Relaxed surfaces of FeTaPd6 (P4/mmm)

Miller indices refer to the conventional cell with roughly a = 3.9 Å, c = 7.9 Å. A slab's termination, or an adsorbate's site, needn't be the most stable one. Unless it was free, the lattice is the bulk crystal's, which may come from another functional.

A (001) slab (2 Fe, 12 Pd and 2 Ta atoms, net moment 8.1 μB), relaxed in r2SCAN with the first 8 atoms held:
16
Lattice="3.921 0 0 0 3.921 0 0 0 28.4074" pbc="T T F"
Pd 0 0 11.311
Ta 1.961 1.961 11.311
Pd 1.961 0 13.236
Pd 0 1.961 13.236
Fe 0 0 15.172
Pd 1.961 1.961 15.172
Pd 1.961 0 17.108
Pd 0 1.961 17.108
Pd 1.961 1.961 7.35
Fe 0 0 7.649
Pd 1.961 0 9.359
Pd 0 1.961 9.359
Pd 0 0 19.045
Ta 1.961 1.961 19.032
Pd 1.961 0 20.892
Pd 0 1.961 20.892

A (112) slab (5 Fe, 30 Pd and 5 Ta atoms, net moment 19.8 μB), relaxed in r2SCAN:
40
Lattice="5.5451 0 0 0 9.5065 0 0 0 23.9148" pbc="T T F"
Pd 1.387 0.784 7.429
Pd 4.159 0.784 7.429
Pd 0 3.096 7.378
Pd 0 7.832 7.447
Pd 1.384 5.476 7.463
Pd 4.161 5.476 7.463
Ta 2.773 3.181 7.655
Fe 2.773 7.819 7.655
Ta 0 1.506 9.589
Pd 2.773 1.496 9.701
Pd 1.376 3.874 9.721
Pd 4.17 3.874 9.721
Fe 0 6.293 9.673
Pd 2.773 6.251 9.701
Pd 1.373 8.65 9.717
Pd 4.172 8.65 9.717
Pd 1.382 2.269 11.95
Pd 4.163 2.269 11.95
Pd 0 4.655 11.957
Fe 2.773 4.655 11.957
Pd 1.382 7.04 11.965
Pd 4.163 7.04 11.965
Pd 0 9.408 11.957
Ta 2.773 9.408 11.957
Pd 1.373 0.659 14.198
Pd 4.172 0.659 14.198
Fe 0 3.017 14.241
Pd 2.773 3.059 14.214
Pd 1.376 5.435 14.194
Pd 4.17 5.435 14.194
Pd 2.773 7.813 14.214
Ta 0 7.804 14.326
Fe 2.773 1.491 16.26
Ta 2.773 6.129 16.26
Pd 0 1.478 16.468
Pd 1.384 3.834 16.452
Pd 4.161 3.834 16.452
Pd 0 6.214 16.537
Pd 1.387 8.525 16.486
Pd 4.159 8.525 16.486

A (113) slab (12 Fe, 72 Pd and 12 Ta atoms, net moment 48.4 μB), relaxed in r2SCAN:
96
Lattice="5.5451 0 0 0 22.6989 0 0 0 26.2181" pbc="T T F"
Pd 0 20.466 7.578
Fe 2.773 20.822 7.764
Pd 1.371 0.345 7.899
Pd 4.174 0.345 7.899
Pd 1.374 11.849 7.94
Pd 4.172 11.849 7.94
Pd 0 2.621 8.322
Pd 2.773 14.079 8.334
Ta 2.773 2.635 8.601
Ta 0 14.055 8.642
Pd 1.388 4.922 8.867
Pd 4.157 4.922 8.867
Pd 1.389 16.367 8.917
Pd 4.156 16.367 8.917
Pd 2.773 18.703 9.057
Pd 0 7.213 9.337
Fe 0 18.625 9.369
Fe 2.773 7.194 9.536
Pd 1.379 9.609 9.775
Pd 4.166 9.609 9.775
Pd 1.373 20.983 9.879
Pd 4.173 20.983 9.879
Ta 0 0.632 10.172
Ta 2.773 11.954 10.171
Pd 2.773 0.587 10.272
Pd 0 11.905 10.274
Pd 1.377 2.912 10.765
Pd 4.168 2.912 10.765
Pd 1.4 14.263 10.779
Pd 4.145 14.263 10.779
Pd 2.773 5.238 11.219
Fe 0 5.293 11.198
Pd 0 16.575 11.236
Fe 2.773 16.617 11.239
Pd 1.403 18.911 11.643
Pd 4.142 18.911 11.643
Pd 1.374 7.593 11.727
Pd 4.171 7.593 11.727
Ta 0 9.903 12.129
Pd 2.773 9.91 12.127
Pd 0 21.25 12.208
Ta 2.773 21.267 12.239
Pd 1.377 0.881 12.629
Pd 4.168 0.881 12.629
Pd 1.391 12.229 12.627
Pd 4.154 12.229 12.627
Pd 0 3.232 13.1
Fe 2.773 3.216 13.111
Fe 0 14.577 13.107
Pd 2.773 14.561 13.118
Pd 1.381 5.564 13.591
Pd 4.164 5.564 13.591
Pd 1.396 16.911 13.589
Pd 4.15 16.911 13.589
Ta 0 19.225 13.98
Pd 2.773 19.241 14.01
Pd 0 7.882 14.091
Ta 2.773 7.889 14.089
Pd 1.398 10.2 14.491
Pd 4.147 10.2 14.491
Pd 1.37 21.581 14.575
Pd 4.176 21.581 14.575
Fe 0 1.176 14.979
Pd 2.773 1.217 14.982
Fe 2.773 12.5 15.02
Pd 0 12.555 14.999
Pd 1.373 3.53 15.439
Pd 4.172 3.53 15.439
Pd 1.396 14.881 15.453
Pd 4.15 14.881 15.453
Pd 2.773 5.888 15.944
Pd 0 17.206 15.946
Ta 0 5.839 16.047
Ta 2.773 17.161 16.046
Pd 1.4 19.509 16.34
Pd 4.145 19.509 16.34
Pd 1.393 8.184 16.443
Pd 4.152 8.184 16.443
Fe 0 10.599 16.682
Fe 2.773 21.867 16.849
Pd 2.773 10.58 16.882
Pd 0 21.789 17.161
Pd 1.384 1.425 17.301
Pd 4.162 1.425 17.301
Pd 1.384 12.87 17.351
Pd 4.161 12.87 17.351
Ta 2.773 3.738 17.576
Ta 0 15.158 17.617
Pd 0 3.714 17.884
Pd 2.773 15.171 17.896
Pd 1.399 5.943 18.278
Pd 4.146 5.943 18.278
Pd 1.402 17.448 18.319
Pd 4.144 17.448 18.319
Fe 0 19.67 18.454
Pd 2.773 20.026 18.64

A (100) slab (3 Fe, 18 Pd and 3 Ta atoms, net moment 11.5 μB), relaxed in r2SCAN with the first 8 atoms held:
24
Lattice="3.921 0 0 0 7.7217 0 0 0 24.7025" pbc="T T F"
Fe 0 0 11.371
Pd 1.961 1.936 11.371
Pd 0 3.861 11.371
Pd 1.961 5.786 11.371
Pd 1.961 0 13.332
Pd 0 1.936 13.332
Ta 1.961 3.861 13.332
Pd 0 5.786 13.332
Pd 0 3.861 7.439
Pd 1.961 1.831 7.458
Pd 1.961 5.89 7.458
Fe 0 0 7.728
Ta 1.961 3.861 9.266
Pd 1.961 0 9.447
Pd 0 1.96 9.421
Pd 0 5.762 9.421
Pd 1.961 1.925 15.319
Pd 0 3.861 15.277
Pd 1.961 5.797 15.319
Fe 0 0 15.419
Ta 1.961 3.861 17.075
Pd 1.961 0 17.27
Pd 0 2.101 17.339
Pd 0 5.621 17.339

A (001) slab (8 Fe, 48 Pd and 8 Ta atoms, net moment 32.3 μB), relaxed in r2SCAN:
64
Lattice="5.5451 0 0 0 11.0903 0 0 0 30.3435" pbc="T T F"
Pd 2.773 0.131 7.429
Pd 0 2.642 7.429
Fe 0 0.154 7.715
Fe 2.773 2.619 7.715
Pd 1.371 4.163 9.364
Pd 4.174 4.163 9.364
Pd 1.402 9.7 9.364
Pd 4.144 9.7 9.364
Pd 1.386 1.386 9.48
Pd 4.159 1.386 9.48
Pd 1.386 6.931 9.454
Pd 4.159 6.931 9.454
Ta 0 2.818 11.336
Pd 2.773 2.812 11.33
Pd 0 5.501 11.296
Ta 2.773 5.546 11.281
Ta 0 8.317 11.281
Pd 2.773 8.362 11.296
Ta 2.773 11.044 11.336
Pd 0 11.051 11.33
Pd 1.386 1.386 13.214
Pd 4.159 1.386 13.214
Pd 1.386 6.931 13.206
Pd 4.159 6.931 13.206
Pd 1.389 4.167 13.266
Pd 4.157 4.167 13.266
Pd 1.384 9.696 13.266
Pd 4.161 9.696 13.266
Fe 0 0.01 15.174
Pd 2.773 0.041 15.168
Pd 0 2.732 15.168
Fe 2.773 2.762 15.174
Fe 0 5.555 15.169
Pd 2.773 5.586 15.175
Pd 0 8.277 15.175
Fe 2.773 8.308 15.169
Pd 1.386 1.386 17.138
Pd 4.159 1.386 17.138
Pd 1.384 4.151 17.077
Pd 4.161 4.151 17.077
Pd 1.386 6.931 17.129
Pd 4.159 6.931 17.129
Pd 1.389 9.712 17.077
Pd 4.157 9.712 17.077
Pd 2.773 2.816 19.047
Pd 0 5.506 19.013
Ta 2.773 5.499 19.007
Ta 0 8.364 19.007
Pd 2.773 8.357 19.013
Pd 0 11.046 19.047
Ta 2.773 0.001 19.062
Ta 0 2.772 19.062
Pd 1.386 1.386 20.889
Pd 4.159 1.386 20.889
Pd 1.386 6.931 20.864
Pd 4.159 6.931 20.864
Pd 1.402 4.155 20.98
Pd 4.144 4.155 20.98
Pd 1.371 9.708 20.98
Pd 4.174 9.708 20.98
Fe 0 5.699 22.628
Fe 2.773 8.164 22.628
Pd 2.773 5.676 22.915
Pd 0 8.187 22.915
